Relaxed structures: amorphous SiO2/HfO2 with an oxide layer of 50% B and 50% Sn

Each slab has the added oxide between SiO2 below and HfO2 above. Learned potentials melted, quenched and relaxed it. DFT then relaxed only its middle, for up to 12 steps.

A slab (B4Hf24O110Si24Sn4), relaxed in r2SCAN:
166
Lattice="10.5 0 0 0 10.5 0 0 0 29" pbc="T T F"
O 7.487 4.775 5.261
O 4.785 4.361 5.37
O 6.222 2.207 5.533
O 2.153 3.563 5.73
O 9.976 4.324 5.694
O 9.567 6.902 5.726
Si 6.265 3.812 5.819
O 1.538 8.068 5.946
O 0.274 1.742 6.019
Si 8.825 5.439 6.023
O 9.984 9.557 6.115
O 6.051 10.086 6.093
O 8.296 1.01 6.186
Si 0.625 3.317 6.264
Si 3.409 4.463 6.253
O 2.889 5.972 6.274
O 4.306 8.141 6.35
Si 6.728 1.001 6.516
Si 10.488 8.053 6.464
Si 9.77 0.587 6.607
Si 2.859 7.511 6.714
Si 5.507 8.925 7.096
O 6.395 3.799 7.439
O 8.242 5.737 7.51
O 6.797 7.999 7.534
O 0.604 3.731 7.818
O 3.838 4.085 7.787
O 6.477 1.127 8.144
O 0.049 7.833 8.115
O 9.853 0.628 8.214
Si 7.15 6.618 8.327
O 2.609 7.785 8.298
Si 5.287 4.387 8.449
O 4.895 9.647 8.414
O 5.663 5.964 8.515
Si 1.262 8.118 9.138
Si 5.867 0.111 9.311
Si 0.899 3.38 9.361
Si 0.324 0.573 9.501
O 1.389 1.818 9.466
O 1.125 9.668 9.648
O 7.808 7.178 9.727
O 5.256 3.536 9.79
O 1.911 4.483 9.986
O 7.082 9.752 10.054
O 10.008 3.474 10.191
O 1.171 7.074 10.359
O 4.909 0.737 10.47
O 9.727 0.908 10.66
O 7.571 2.755 10.653
Si 7.791 8.444 10.745
Si 9.102 2.398 10.986
Si 1.744 5.708 11.032
Si 6.197 3.535 11.104
O 6.266 5.099 11.428
O 9.299 8.777 11.361
O 3.139 6.065 11.773
Si 4.723 1.161 12.048
O 6.987 8.018 12.098
O 5.49 2.572 12.205
O 0.73 5.239 12.182
B 10.145 8.602 12.418
O 9.236 2.374 12.589
O 3.203 1.456 12.667
O 8.701 5.602 12.672
O 2.49 8.425 12.722
O 0.456 9.713 12.899
Sn 6.828 6.059 13.036
O 5.316 10.492 12.958
Si 3.323 7.047 13.057
Si 10.153 5.871 13.213
O 4.912 7.287 13.221
O 10.35 7.514 13.184
B 1.761 9.251 13.531
Sn 9.816 0.957 13.763
Sn 6.109 8.935 13.776
O 6.699 4.292 13.911
Si 2.599 1.963 14.094
O 0.999 1.865 14.229
O 7.932 9.959 14.18
O 2.736 6.439 14.436
O 2.967 3.487 14.574
O 0.065 5.255 14.659
O 7.023 7.288 14.691
O 2.13 9.688 14.716
O 8.556 2.262 14.987
Si 7.228 3.315 15.015
O 3.379 1.278 15.394
Hf 1.897 4.973 15.442
B 8.561 9.783 15.387
O 9.828 10.341 15.433
O 5.947 2.568 15.616
O 5.218 9.045 15.611
O 7.942 4.216 16.208
Sn 3.482 9.948 16.287
Hf 4.277 2.725 16.617
O 0.599 8.221 16.593
O 8.174 9.2 16.554
Hf 9.545 3.002 16.681
Hf 6.706 7.656 16.725
O 0.835 3.804 16.907
O 3.418 4.576 16.915
O 5.691 5.76 16.899
B 1.681 7.584 16.967
O 2.968 8.134 17.09
O 1.767 6.236 17.293
O 4.729 0.749 17.442
O 1.772 0.027 17.548
O 9.466 1.24 17.613
O 8.147 6.49 17.611
Hf 10.254 9.752 17.578
Hf 4.02 6.444 17.88
Hf 7.004 4.672 18.013
O 5.387 7.885 18.165
O 5.658 3.134 18.274
O 8.675 3.492 18.444
O 3.019 2.609 18.469
Hf 1.799 4.314 18.751
O 9.672 8.404 18.857
Hf 1.965 1.085 19.245
Hf 5.409 1.378 19.235
O 0.615 2.701 19.405
Hf 9.13 6.648 19.366
O 3.439 5.421 19.487
O 7.297 0.908 19.634
Hf 9.213 1.89 19.575
O 0.212 5.455 19.604
O 0.088 0.232 19.661
O 3.75 0.343 19.805
O 7.361 5.515 19.765
O 8.983 3.773 21.35
O 1.986 3.774 21.353
O 5.488 3.771 21.351
O 1.99 9.024 21.357
O 5.484 9.022 21.35
O 8.985 9.021 21.353
O 5.484 1.05 21.549
O 8.985 1.048 21.547
O 1.986 1.051 21.549
O 1.986 6.302 21.547
O 5.486 6.299 21.545
O 8.986 6.301 21.547
Hf 0.235 5.189 21.835
Hf 3.736 5.187 21.833
Hf 7.235 5.187 21.834
Hf 0.235 10.438 21.838
Hf 3.735 10.436 21.838
Hf 7.233 10.437 21.835
Hf 1.985 2.524 22.937
Hf 5.485 2.525 22.938
Hf 8.984 2.525 22.935
Hf 1.987 7.773 22.939
Hf 5.486 7.774 22.935
Hf 8.986 7.774 22.938
O 0.232 3.821 23.308
O 3.736 3.819 23.309
O 7.235 3.821 23.311
O 0.234 9.07 23.313
O 3.739 9.069 23.315
O 7.233 9.07 23.31
O 0.235 1.379 23.362
O 3.733 1.378 23.364
O 7.236 1.379 23.36
O 0.237 6.628 23.361
O 3.737 6.626 23.36
O 7.236 6.628 23.359

A slab (B4Hf24O110Si24Sn4), relaxed in r2SCAN:
166
Lattice="10.5 0 0 0 10.5 0 0 0 29" pbc="T T F"
O 8.751 1.072 5.207
O 0.899 1.515 5.324
O 9.747 3.645 5.415
O 7.981 8.925 5.484
O 6.188 0.344 5.685
O 3.649 1.097 5.739
O 9.071 6.394 5.691
Si 9.928 2.061 5.795
Si 7.746 10.481 5.924
O 7.373 4.471 6.063
Si 8.949 4.845 6.196
Si 2.13 1.106 6.322
Si 8.864 7.868 6.366
O 10.311 8.581 6.445
Si 5.07 1.144 6.537
O 5.533 2.681 6.703
O 1.906 10.106 6.899
Si 6.373 3.944 7.214
O 9.815 1.931 7.424
O 8.029 0.079 7.53
O 2.064 2.247 7.456
O 5.334 5.141 7.555
Si 0.784 9.171 7.582
O 9.45 4.824 7.753
O 8.181 7.773 7.851
O 4.922 0.519 8.037
O 1.421 7.861 8.268
Si 9.256 0.728 8.363
O 7.304 3.575 8.508
O 10.433 10.126 8.594
O 3.167 4.187 8.704
Si 4.35 5.271 8.823
Si 2.384 2.801 8.919
O 3.718 6.763 8.903
Si 8.513 4.531 9.051
O 3.037 9.37 9.3
Si 7.993 7.508 9.438
Si 2.597 7.792 9.36
Si 4.529 0.701 9.625
O 7.962 5.915 9.619
O 3.353 1.79 9.718
O 9.183 1.404 9.822
O 1.038 2.858 9.794
O 5.196 4.814 10.094
O 6.601 7.891 10.241
O 4.093 9.727 10.237
O 9.268 3.916 10.311
O 9.199 8.23 10.272
Si 10.113 2.564 10.495
O 5.582 1.128 10.771
O 2.073 7.375 10.789
Si 5.386 4.58 11.665
Si 6.502 7.43 11.82
O 6.356 3.314 11.923
Si 9.32 8.255 11.912
O 7.729 0.856 11.968
Si 6.347 1.696 12.087
O 10.318 2.268 12.065
O 1.659 5.178 12.158
O 6.057 5.927 12.193
Si 1.568 6.81 12.193
O 3.931 4.411 12.356
O 0.068 7.362 12.396
O 7.991 7.521 12.433
B 2.586 4.217 12.475
O 5.45 8.347 12.648
O 9.385 9.751 12.558
B 8.575 0.316 12.874
O 2.171 3.022 12.992
O 2.515 7.383 13.342
Si 0.639 2.657 13.412
O 5.856 1.445 13.617
B 5.71 8.565 13.98
O 8.587 0.893 14.139
O 10.492 3.841 14.285
O 0.637 1.306 14.364
O 6.905 9.03 14.356
O 4.714 8.281 14.938
Sn 3.327 6.712 14.952
Si 9.788 1.062 15.231
Si 5.561 1.612 15.213
O 3.989 2.061 15.203
O 4.683 5.319 15.294
O 2.052 5.161 15.449
Sn 3.563 3.82 15.946
O 5.763 0.16 15.97
Hf 7.66 9.447 16.121
Sn 3.613 9.855 16.068
O 9.609 2.361 16.237
Hf 0.256 4.313 16.199
O 8.214 7.528 16.192
O 9.507 10.298 16.207
O 6.231 2.632 16.301
O 2.437 7.887 16.311
O 9.129 5.374 16.617
O 1.835 2.968 16.698
B 8.252 6.368 16.871
O 4.106 3.535 17.919
O 1.016 5.909 17.931
O 7.016 8.905 17.948
O 7.3 6.171 17.966
O 4.221 8.836 18.038
O 7.557 0.818 18.06
O 4.029 1.058 18.236
Hf 9.305 1.905 18.208
O 4.119 6.227 18.182
Sn 2.411 7.315 18.206
O 0.654 0.87 18.251
Hf 5.946 2.258 18.304
Hf 2.29 2.159 18.482
O 0.05 3.487 18.519
O 7.855 3.278 18.642
Hf 5.737 7.529 18.584
O 2.049 8.878 19.373
Hf 4.06 4.782 19.648
Hf 7.501 4.938 19.647
O 9.31 8.987 19.564
Hf 0.655 4.986 19.666
Hf 7.552 9.981 19.654
Hf 4.098 10.13 19.675
O 2.341 3.649 19.834
O 5.749 3.678 19.8
Hf 0.443 10.039 19.753
O 5.826 0.895 20.059
O 9.278 0.999 20.139
O 9.31 5.748 20.131
O 5.833 6.161 20.149
O 5.781 8.834 20.115
O 2.358 0.824 20.201
O 2.365 6.208 20.15
O 0.572 4.977 21.813
O 4.064 4.97 21.81
O 7.566 4.971 21.808
O 0.565 10.227 21.808
O 4.066 10.222 21.806
O 7.57 10.22 21.806
O 4.067 2.248 22.003
O 7.569 2.247 22.002
O 0.568 2.255 21.999
O 0.569 7.503 22.002
O 4.067 7.497 22.004
O 7.569 7.497 22.003
Hf 2.315 1.136 22.288
Hf 5.817 1.134 22.29
Hf 9.319 1.135 22.291
Hf 2.317 6.384 22.297
Hf 5.817 6.384 22.293
Hf 9.319 6.386 22.292
Hf 0.569 3.721 23.394
Hf 4.067 3.719 23.393
Hf 7.568 3.719 23.391
Hf 0.569 8.973 23.392
Hf 4.069 8.97 23.39
Hf 7.569 8.97 23.391
O 2.316 2.571 23.817
O 5.818 2.571 23.816
O 9.32 2.571 23.819
O 2.318 5.014 23.773
O 5.816 5.012 23.766
O 9.315 5.013 23.763
O 2.318 7.824 23.82
O 5.818 7.822 23.817
O 9.319 7.822 23.819
O 2.316 10.265 23.761
O 5.817 10.263 23.762
O 9.316 10.263 23.766

A slab (B4Hf24O110Si24Sn4), relaxed in r2SCAN:
166
Lattice="10.5 0 0 0 10.5 0 0 0 30" pbc="T T F"
O 8.5 3.417 5.338
O 6.526 1.433 5.857
Si 7.221 2.867 6.258
O 3.839 0.305 6.426
O 5.876 3.805 6.471
Si 9.366 3.855 6.728
Si 5.399 0.698 6.823
O 0.466 3.497 6.948
O 9.153 5.465 6.88
O 6.089 9.77 7.091
O 1.533 9.385 7.277
Si 2.679 0.043 7.574
O 8.234 2.994 7.61
O 3.312 3.668 7.571
O 7.688 7.738 7.668
O 1.906 1.447 7.806
Si 4.943 3.433 7.781
Si 1.785 3.06 7.873
O 5.182 1.82 8.013
Si 8.811 6.591 8.001
O 10.291 7.312 8.193
Si 6.584 8.789 8.258
Si 1.046 8.331 8.456
O 2.461 7.602 8.9
O 5.242 8.067 8.881
O 3.459 9.999 8.92
O 5.672 4.279 8.961
O 8.081 5.749 9.198
O 7.314 9.8 9.307
O 1.367 3.552 9.369
Si 3.756 8.474 9.452
O 0.505 9.265 9.67
Si 6.917 4.824 9.887
O 9.167 0.35 10.703
O 7.755 3.697 10.732
Si 1.654 4.149 10.834
Si 7.799 9.986 10.801
O 6.203 5.754 11.038
O 3.973 8.283 11.018
Si 0.092 10.139 10.954
O 3.262 4.342 11.052
O 0.71 5.453 11.146
O 1.252 0.684 11.319
O 8.071 8.49 11.345
O 6.714 0.187 11.749
O 1.259 3.117 12.03
O 5.621 2.481 12.247
Si 8.047 3.661 12.345
B 6.59 5.808 12.349
O 10.315 9.375 12.385
Si 3.488 8.14 12.534
O 1.929 8.512 12.463
Si 1.565 1.624 12.604
Sn 3.943 3.317 12.591
Si 10.43 5.56 12.596
O 9.489 4.26 12.741
O 9.437 6.833 12.792
Si 8.135 7.82 12.81
Si 6.595 1.345 12.861
O 3.148 1.563 12.919
O 7.993 2.175 12.974
O 6.951 4.675 13.03
O 6.743 7 12.991
O 3.56 6.633 13.11
B 0.843 8.896 13.154
O 4.306 9.173 13.428
O 1.104 5.63 13.708
O 0.761 1.322 13.956
O 8.049 8.892 14.031
Si 2.67 5.749 14.142
O 3.41 4.306 14.175
O 6.199 0.739 14.31
O 0.742 8.842 14.497
Sn 5.232 9.706 14.999
Sn 9.523 9.483 15.195
O 2.697 6.412 15.604
O 9.315 0.814 15.737
Sn 0.747 1.51 15.927
O 5.457 8.083 16.074
O 9.311 7.868 16.336
B 3.89 1.37 16.419
O 2.693 1.978 16.356
O 4.024 10.491 16.353
O 5.093 2.082 16.606
O 0.262 3.214 16.805
B 2.561 6.017 16.894
O 0.749 10.304 17.103
O 6.778 4.034 17.533
O 1.342 6.011 17.528
Si 6.068 8.213 17.544
O 3.648 5.602 17.613
O 7.025 9.514 17.61
Si 8.773 7.367 17.703
Si 6.066 2.612 17.763
O 7.165 6.998 17.858
Hf 0.361 4.444 18.233
O 9.252 5.933 18.305
O 7.169 1.717 18.577
O 5.093 8.204 18.88
O 9.221 8.458 18.915
Hf 0.486 9.891 18.922
O 4.958 2.911 19.006
Hf 7.572 4.874 19.139
O 2.004 3.748 19.242
O 2.108 8.616 19.16
O 9.223 3.666 19.266
Hf 3.894 4.689 19.309
Hf 7.506 10.293 19.412
O 1.884 0.709 19.524
O 5.488 0.203 19.553
O 9.456 0.59 19.625
O 5.684 5.51 19.635
Hf 3.67 9.999 19.689
O 0.352 6.24 20.545
O 3.579 6.246 20.611
Hf 5.633 7.236 20.647
Hf 5.584 1.942 20.747
Hf 2.166 2.337 20.724
Hf 8.931 2.286 20.68
O 7.634 6.298 20.715
Hf 1.966 7.383 20.734
Hf 9.254 7.411 20.759
O 7.263 8.768 20.934
O 7.231 3.538 20.966
O 3.761 0.983 21.092
O 7.347 0.989 21.134
O 0.308 2.969 21.233
O 3.823 3.523 21.185
O 3.854 8.719 21.188
O 0.304 8.83 21.154
O 2.059 2.348 22.813
O 5.556 2.352 22.816
O 9.062 2.355 22.811
O 2.061 7.599 22.804
O 5.56 7.603 22.808
O 9.06 7.605 22.812
O 2.06 4.873 23
O 5.562 4.878 23.003
O 9.059 4.882 23.01
O 2.062 10.126 23.007
O 5.562 10.131 23.001
O 9.062 10.131 22.999
Hf 0.307 3.763 23.295
Hf 3.81 3.759 23.294
Hf 7.311 3.765 23.297
Hf 0.311 9.013 23.291
Hf 3.812 9.013 23.291
Hf 7.312 9.014 23.291
Hf 2.061 1.097 24.397
Hf 5.562 1.096 24.397
Hf 9.062 1.098 24.393
Hf 2.062 6.347 24.388
Hf 5.561 6.349 24.392
Hf 9.061 6.352 24.397
O 0.307 2.39 24.769
O 3.806 2.392 24.773
O 7.313 2.39 24.767
O 0.313 5.201 24.821
O 3.811 5.2 24.814
O 7.309 5.202 24.826
O 0.313 7.642 24.763
O 3.81 7.641 24.762
O 7.31 7.644 24.765
O 0.309 10.448 24.82
O 3.814 10.45 24.818
O 7.312 10.449 24.819

A slab (B4Hf24O110Si24Sn4), relaxed in r2SCAN:
166
Lattice="10.5 0 0 0 10.5 0 0 0 29" pbc="T T F"
O 1.021 2.878 5.387
O 8.848 3.365 5.367
O 9.662 0.844 5.518
O 8.934 8.699 5.514
O 3.728 3.622 5.553
O 1.872 5.429 5.574
O 8.555 5.945 5.596
O 6.349 4.383 5.849
O 5.6 1.878 5.855
Si 10.038 2.383 5.907
Si 2.183 3.877 5.982
Si 7.954 4.515 6.113
O 3.03 7.819 6.201
Si 8.817 10.15 6.249
Si 5.149 3.364 6.301
Si 9.135 7.288 6.316
O 4.617 9.996 6.37
O 7.244 10.468 6.366
Si 1.817 6.752 6.529
O 0.26 7.228 6.494
Si 5.798 0.552 6.746
Si 4.233 8.568 7.036
O 5.679 7.827 7.231
O 10.024 2.492 7.535
O 2.139 3.711 7.603
O 8.171 4.303 7.729
O 8.223 7.359 7.675
O 9.385 9.998 7.75
O 4.959 3.397 7.928
O 2.187 6.271 8.04
O 5.723 0.973 8.328
Si 6.803 7.678 8.4
Si 9.48 3.697 8.477
O 1.15 9.013 8.548
O 0.044 4.913 8.579
Si 1.66 4.864 8.636
O 3.749 8.803 8.55
Si 10.202 9.527 9.032
Si 5.261 2.336 9.101
O 6.346 6.375 9.306
O 6.887 8.882 9.5
Si 2.473 8.979 9.47
O 10.345 0.388 9.871
O 3.86 2.159 9.898
O 9.436 2.941 9.906
O 9.532 8.463 9.986
O 6.436 2.921 10.053
O 2.529 10.41 10.145
O 2.038 4.644 10.217
B 5.78 6.36 10.559
O 2.408 7.798 10.564
Si 10.215 1.744 10.697
Si 2.76 1.345 10.77
O 1.328 2.191 10.893
Si 6.746 8.552 11.118
O 5.585 5.175 11.203
O 5.457 7.55 11.211
Si 6.537 3.857 11.395
Si 9.447 7.979 11.514
O 0.142 6.92 11.644
O 7.925 7.507 11.634
Si 1.701 4.353 11.797
O 8.028 4.366 11.806
Si 1.689 7.343 11.918
O 9.405 1.445 12.041
O 6.893 9.882 12.015
O 3.334 1.103 12.22
O 0.161 4.183 12.272
O 2.265 5.894 12.441
O 5.902 2.965 12.57
O 9.721 9.13 12.658
O 2.787 3.667 12.828
Si 9.177 4.38 12.977
Sn 8.391 0.143 13.12
O 1.824 8.396 13.082
Hf 4.316 2.24 13.439
O 9.213 5.774 13.805
O 8.805 3.201 14.015
O 7.359 1.311 14.278
Sn 3.234 5.317 14.266
O 0.823 0.637 14.501
Hf 0.632 9.154 14.46
B 7.716 2.597 14.592
O 4.415 0.741 14.673
O 4.564 6.651 14.68
O 4.201 3.68 14.93
O 9.099 9.871 15.007
O 6.978 3.212 15.544
O 1.793 5.668 15.563
Sn 8.95 6.416 15.643
O 0.636 3.072 15.681
O 7.241 7.276 15.662
O 2.213 9.039 15.718
O 0.002 7.675 15.784
Si 0.688 1.486 15.868
Hf 3.589 0.094 16.257
B 9.071 10.254 16.346
Hf 5.42 7.183 16.425
O 9.835 0.895 16.746
Hf 5.384 3.433 16.664
O 1.995 1.199 16.778
Hf 1.536 4.197 17.07
Hf 1.821 7.452 17.055
O 4.643 9.092 17.074
O 9.07 5.216 17.159
O 4.667 1.549 17.309
O 5.706 5.356 17.282
O 8.47 9.479 17.265
O 3.446 4.083 17.436
O 3.593 6.697 17.368
O 0.955 5.93 18.151
O 1.873 8.942 18.411
O 6.256 7.729 18.547
O 0.486 3.387 18.559
O 5.976 3.338 18.676
Hf 4.416 5.178 18.958
Hf 9.678 5.225 19.046
Hf 7.843 8.907 19.048
B 1.976 10.115 19.079
Sn 4.66 8.788 19.17
O 1.011 0.498 19.31
Hf 9.979 1.736 19.265
Hf 5.055 1.752 19.281
O 6.035 10.331 19.32
O 3.328 10.417 19.541
O 8.775 7.076 19.561
O 8.699 0.176 19.675
O 8.795 3.481 19.69
O 3.689 3.432 19.777
O 3.785 7.026 19.756
O 4.79 1.787 21.335
O 10.037 1.784 21.316
O 4.787 5.285 21.334
O 10.037 5.279 21.319
O 4.79 8.781 21.334
O 10.037 8.784 21.317
O 2.261 1.783 21.522
O 7.508 1.78 21.519
O 2.263 5.279 21.525
O 7.508 5.281 21.513
O 2.264 8.784 21.524
O 7.509 8.78 21.51
Hf 3.378 0.034 21.817
Hf 8.626 0.03 21.796
Hf 3.379 3.531 21.82
Hf 8.626 3.531 21.797
Hf 3.38 7.032 21.818
Hf 8.628 7.03 21.797
Hf 0.785 1.78 22.905
Hf 6.044 1.779 22.917
Hf 0.789 5.278 22.907
Hf 6.045 5.28 22.914
Hf 0.789 8.781 22.905
Hf 6.046 8.778 22.912
O 1.934 0.031 23.338
O 4.749 0.034 23.289
O 7.192 0.025 23.331
O 9.993 0.036 23.271
O 1.937 3.528 23.342
O 4.75 3.535 23.294
O 7.193 3.532 23.33
O 9.995 3.53 23.272
O 1.935 7.031 23.334
O 4.749 7.032 23.294
O 7.194 7.031 23.328
O 9.996 7.032 23.272

A slab (B4Hf24O110Si24Sn4), relaxed in r2SCAN:
166
Lattice="10.5 0 0 0 10.5 0 0 0 29" pbc="T T F"
O 0.058 4.29 5.142
O 0.013 8.662 5.134
O 8.322 10.027 5.213
O 9.067 2.102 5.25
O 1.52 6.485 5.385
O 8.272 7.332 5.407
O 6.614 1.457 5.531
O 2.605 4.09 5.507
O 2.578 8.879 5.473
O 8.034 4.657 5.604
Si 9.26 3.594 5.811
Si 9.034 8.709 5.783
Si 8.101 0.973 5.886
Si 1.323 4.971 5.881
Si 1.286 8.006 5.862
O 4.821 10.1 5.897
O 4.25 2.17 5.991
O 4.728 7.453 6.028
O 4.949 4.838 6.329
Si 3.943 8.838 6.324
Si 5.319 1.043 6.387
Si 3.852 3.66 6.419
Si 8.076 6.075 6.411
Si 5.199 6.271 7.034
O 6.773 6.34 7.295
O 9.481 3.463 7.428
O 9.126 8.83 7.408
O 8.233 0.871 7.509
O 1.112 4.947 7.51
O 9.29 6.03 7.492
O 1.049 8.034 7.475
O 3.565 8.89 7.903
O 5.707 0.946 7.977
O 3.523 3.583 7.979
Si 10.117 4.784 8.132
Si 10.39 8.672 8.41
O 4.507 6.543 8.481
Si 7.152 0.854 8.728
O 1.491 1.993 8.756
O 0.295 10.12 9.02
Si 2.81 2.808 9.134
Si 3.815 7.87 9.13
O 7.295 2.2 9.605
O 10.06 7.612 9.551
O 9.992 4.744 9.725
Si 1.187 0.694 9.805
O 7.264 10.132 9.82
O 2.461 7.465 9.933
O 7.258 4.737 10.069
O 2.627 0.06 10.182
O 4.649 8.787 10.177
O 3.48 2.846 10.502
Si 7.107 3.239 10.826
Si 8.734 4.949 10.763
O 0.439 1.456 10.992
Si 9.768 7.686 11.132
Si 3.777 9.812 11.122
O 9.097 9.099 11.397
Si 7.67 9.881 11.418
O 8.917 6.357 11.527
Si 2.206 7.538 11.555
O 8.518 3.604 11.696
O 4.737 0.378 11.801
O 5.939 2.98 11.851
O 0.653 7.656 11.928
O 1.238 3.912 12.024
O 7.905 0.796 12.137
O 2.725 6.158 12.148
O 2.977 8.83 12.142
Si 0.939 2.298 12.32
Sn 4.187 2.187 12.374
O 6.809 8.876 12.4
O 2.308 1.631 12.814
Si 2.279 4.815 12.89
O 3.711 4.026 13.09
O 10.247 2.236 13.36
Hf 8.558 1.438 13.879
O 6.955 6.125 14.239
Sn 6.977 8.666 14.363
O 4.408 2.079 14.476
O 1.97 4.984 14.461
O 9.525 10.326 14.536
O 6.792 0.131 14.688
B 5.653 6.364 14.773
O 5.294 7.669 14.76
O 7.164 2.738 14.878
Hf 3.546 3.943 15.207
O 9.684 4.359 15.239
Sn 7.804 4.625 15.166
O 4.997 5.304 15.308
B 10.266 0.507 15.476
Hf 5.77 1.43 15.734
O 0.985 0.143 15.922
O 9.637 1.696 15.912
O 7.994 8.18 15.968
O 2.034 3.261 16.496
Hf 10.494 3.404 16.808
O 4.599 2.933 16.868
O 7.468 4.661 17.089
O 0.252 8.3 17.114
O 5.355 10.47 17.227
O 2.808 5.701 17.629
Hf 8.84 8.341 17.733
O 6.796 1.702 17.818
O 10.46 5.261 17.787
Hf 1.247 10.105 17.795
O 9.01 10.254 18.035
O 0.815 1.779 18.116
Sn 1.225 6.846 18.132
B 6.053 0.602 18.223
Hf 2.814 2.506 18.206
Hf 6.158 3.66 18.154
O 2.54 8.553 18.209
O 3.081 0.56 18.416
O 5.432 5.612 18.532
B 6.101 6.819 18.528
O 7.481 6.867 18.515
O 9.274 3.231 18.553
O 5.338 7.914 18.649
Hf 4.146 9.393 19.129
Hf 9.49 1.315 19.198
O 9.932 7.168 19.248
Hf 8.906 5.349 19.26
O 4.46 3.375 19.352
Hf 3.537 5.269 19.396
O 5.832 0.203 19.509
O 2.038 3.773 19.663
O 0.538 10.311 19.686
O 7.15 4.028 19.867
O 2.101 6.574 20.064
O 8.098 1.276 20.701
O 0.055 1.875 20.95
O 3.12 9.595 20.886
O 10.199 4.996 20.96
O 8.013 6.143 21.136
O 8.185 8.974 21.192
O 4.596 5.357 21.252
O 5.501 8.731 21.333
Hf 1.39 0.181 21.533
Hf 1.104 3.526 21.498
Hf 6.088 3.839 21.518
Hf 6.53 0.077 21.601
O 5.393 1.917 21.673
Hf 0.996 6.788 21.755
O 0.538 8.757 21.869
O 2.417 2.077 22.025
Hf 6.668 7.26 22.28
Hf 9.088 1.762 22.443
O 2.032 4.983 22.504
O 7.721 3.257 22.565
Hf 8.876 5.07 22.66
Hf 3.876 8.897 22.736
Hf 9.261 9.04 22.902
O 6.598 5.333 22.967
O 2.579 7.31 22.962
O 7.91 0.218 23.109
O 10.408 0.312 23.054
Hf 4.003 1.667 23.106
O 10.184 3.45 23.086
Hf 3.886 5.57 23.067
O 9.959 6.73 23.146
O 5.194 10.478 23.227
O 2.681 10.459 23.266
O 4.965 7.283 23.5
O 4.333 3.617 23.581
O 7.727 8.018 23.673
